Relaxed structures: Ti3AuN

One point defect at a time was put into Ti3AuN: N vacancy; Au vacancy. The perfect cell has 35 atoms. Its lattice was held, and the atoms relaxed.

Ti3AuN (Pm-3m), spin-polarized, relaxed in r2SCAN:
{"group": "Pm-3m", "cell": {"a": 4.116}, "sites": [["Au", "1a", 0, 0, 0], ["N", "1b", 0.5, 0.5, 0.5], ["Ti", "3c", 0, 0.5, 0.5]]}

Ti3AuN (Pm-3m), spin-polarized, relaxed in PBEsol:
{"group": "Pm-3m", "cell": {"a": 4.088}, "sites": [["Au", "1a", 0, 0, 0], ["N", "1b", 0.5, 0.5, 0.5], ["Ti", "3c", 0, 0.5, 0.5]]}

A neutral N vacancy in Ti3AuN (Pm-3m), 35-atom cell, spin-polarized, relaxed in r2SCAN:
{"group": "R-3", "cell": {"a": 15.402, "c": 7.13}, "sites": [["Au", "3b", 0, 0, 0.5], ["Au", "18f", 0.0476, 0.8075, 0.1676], ["N", "18f", 0.0479, 0.81, 0.6664], ["Ti", "9d", 0, 0.5, 0.5], ["Ti", "18f", 0.0232, 0.9055, 0.8364], ["Ti", "18f", 0.0248, 0.4062, 0.8325], ["Ti", "18f", 0.0704, 0.2129, 0.5006]]}

A neutral N vacancy in Ti3AuN (Pm-3m), 35-atom cell, spin-polarized, relaxed in PBEsol:
{"group": "R-3", "cell": {"a": 15.294, "c": 7.08}, "sites": [["Au", "3b", 0, 0, 0.5], ["Au", "18f", 0.0476, 0.8096, 0.1662], ["N", "18f", 0.0476, 0.8099, 0.6674], ["Ti", "9d", 0, 0.5, 0.5], ["Ti", "18f", 0.0233, 0.9055, 0.8344], ["Ti", "18f", 0.024, 0.4052, 0.8335], ["Ti", "18f", 0.0708, 0.2134, 0.5006]]}

A neutral Au vacancy in Ti3AuN (Pm-3m), 35-atom cell, spin-polarized, relaxed in r2SCAN:
{"group": "R-3", "cell": {"a": 15.402, "c": 7.13}, "sites": [["Au", "18f", 0.0478, 0.8112, 0.6702], ["N", "3b", 0, 0, 0.5], ["N", "18f", 0.0473, 0.8107, 0.1659], ["Ti", "9e", 0, 0.5, 0], ["Ti", "18f", 0.0243, 0.905, 0.3344], ["Ti", "18f", 0.025, 0.4036, 0.328], ["Ti", "18f", 0.073, 0.2181, 0.999]]}

A neutral Au vacancy in Ti3AuN (Pm-3m), 35-atom cell, spin-polarized, relaxed in PBEsol:
{"group": "R-3", "cell": {"a": 15.294, "c": 7.08}, "sites": [["Au", "18f", 0.0477, 0.8099, 0.6671], ["N", "3b", 0, 0, 0.5], ["N", "18f", 0.0475, 0.8103, 0.1659], ["Ti", "9e", 0, 0.5, 0], ["Ti", "18f", 0.0237, 0.9049, 0.3335], ["Ti", "18f", 0.024, 0.4043, 0.3325], ["Ti", "18f", 0.0716, 0.2149, 0]]}
